Relaxed structures: P42/mnm MgF2(101) on P63/mmc WSe2(0001)

3 cells of MgF2(101) on 8 of WSe2(0001), with [10-1] along [1-100]; the film is strained by +4.0% and −4.1% in the plane and +0.3% along its normal. The learned potential PET-MAD placed the film on the substrate, for up to three pairs of terminations. DFT then relaxed up to 6 Å on each side of the interface, with the rest of the substrate held and the rest of the film rigid, and the same atoms of each slab alone.

The strained slab of P42/mnm MgF2(101) alone (96 F and 48 Mg atoms), relaxed in r2SCAN+rVV10:
144
Lattice="0 5.7146 0 -13.1973 0 0 0 0 33.6" pbc="T T F"
F -12.957 1.358 7.122
F -8.557 1.358 7.122
F -4.158 1.358 7.122
F -12.594 4.215 7.122
F -8.194 4.215 7.123
F -3.795 4.214 7.122
Mg -11.815 0.045 7.92
Mg -7.415 0.045 7.92
Mg -3.016 0.044 7.92
Mg -9.337 2.902 7.92
Mg -4.938 2.902 7.92
Mg -0.539 2.902 7.92
F -10.772 1.69 8.632
F -6.373 1.69 8.632
F -1.974 1.69 8.632
F -10.382 4.545 8.633
F -5.983 4.545 8.633
F -1.584 4.545 8.633
F -12.593 0.186 9.703
F -8.194 0.186 9.703
F -3.795 0.186 9.703
F -12.958 3.044 9.703
F -8.558 3.045 9.703
F -4.159 3.044 9.703
Mg -11.653 1.778 10.444
Mg -7.254 1.778 10.444
Mg -2.855 1.777 10.444
Mg -9.5 4.635 10.444
Mg -5.101 4.635 10.444
Mg -0.702 4.635 10.444
F -10.392 0.51 11.241
F -5.993 0.51 11.241
F -1.593 0.51 11.241
F -10.762 3.368 11.239
F -6.363 3.368 11.239
F -1.964 3.367 11.239
F -12.584 1.853 12.209
F -8.185 1.853 12.209
F -3.786 1.853 12.209
F -12.968 4.712 12.209
F -8.568 4.712 12.209
F -4.17 4.712 12.209
Mg -9.477 0.588 13.004
Mg -5.078 0.588 13.004
Mg -0.678 0.588 13.004
Mg -11.677 3.445 13.001
Mg -7.278 3.445 13.001
Mg -2.879 3.445 13.001
F -10.389 2.197 13.787
F -5.99 2.197 13.787
F -1.591 2.197 13.787
F -10.765 5.052 13.785
F -6.366 5.052 13.785
F -1.966 5.052 13.785
F -12.964 0.716 14.755
F -8.565 0.716 14.755
F -4.166 0.716 14.755
F -12.589 3.572 14.752
F -8.19 3.572 14.752
F -3.791 3.572 14.752
Mg -9.477 2.322 15.538
Mg -5.078 2.322 15.538
Mg -0.678 2.322 15.538
Mg -11.677 5.179 15.536
Mg -7.278 5.179 15.536
Mg -2.879 5.179 15.536
F -10.765 1.071 16.32
F -6.366 1.071 16.32
F -1.966 1.071 16.32
F -10.389 3.93 16.321
F -5.99 3.93 16.321
F -1.591 3.93 16.321
F -12.964 2.449 17.289
F -8.565 2.449 17.289
F -4.166 2.449 17.289
F -12.589 5.305 17.287
F -8.19 5.305 17.287
F -3.791 5.305 17.287
Mg -11.677 1.198 18.07
Mg -7.278 1.198 18.07
Mg -2.879 1.198 18.07
Mg -9.477 4.056 18.073
Mg -5.078 4.056 18.073
Mg -0.678 4.056 18.073
F -10.765 2.804 18.854
F -6.366 2.804 18.854
F -1.966 2.804 18.854
F -10.389 5.664 18.856
F -5.99 5.664 18.856
F -1.591 5.664 18.856
F -12.589 1.324 19.821
F -8.19 1.324 19.821
F -3.791 1.324 19.821
F -12.964 4.183 19.824
F -8.565 4.183 19.824
F -4.166 4.183 19.824
Mg -9.477 0.075 20.607
Mg -5.078 0.075 20.607
Mg -0.678 0.075 20.607
Mg -11.677 2.932 20.605
Mg -7.278 2.932 20.605
Mg -2.879 2.932 20.605
F -10.389 1.683 21.39
F -5.99 1.683 21.39
F -1.591 1.683 21.39
F -10.765 4.538 21.389
F -6.366 4.538 21.389
F -1.966 4.538 21.389
F -12.966 0.168 22.365
F -8.567 0.168 22.365
F -4.168 0.168 22.365
F -12.591 3.024 22.363
F -8.192 3.024 22.363
F -3.793 3.024 22.363
Mg -9.456 1.758 23.154
Mg -5.057 1.758 23.154
Mg -0.658 1.758 23.154
Mg -11.7 4.615 23.152
Mg -7.301 4.615 23.152
Mg -2.902 4.615 23.152
F -10.756 0.488 23.896
F -6.356 0.488 23.896
F -1.957 0.488 23.896
F -10.4 3.347 23.895
F -6.001 3.347 23.895
F -1.602 3.347 23.895
F -12.97 1.849 24.967
F -8.571 1.849 24.967
F -4.172 1.849 24.967
F -12.585 4.707 24.966
F -8.186 4.707 24.966
F -3.787 4.707 24.966
Mg -11.538 0.629 25.677
Mg -7.139 0.629 25.677
Mg -2.74 0.629 25.677
Mg -9.617 3.486 25.677
Mg -5.218 3.486 25.677
Mg -0.819 3.486 25.677
F -10.759 2.173 26.485
F -6.36 2.173 26.485
F -1.961 2.173 26.485
F -10.399 5.027 26.484
F -6 5.027 26.484
F -1.601 5.027 26.484
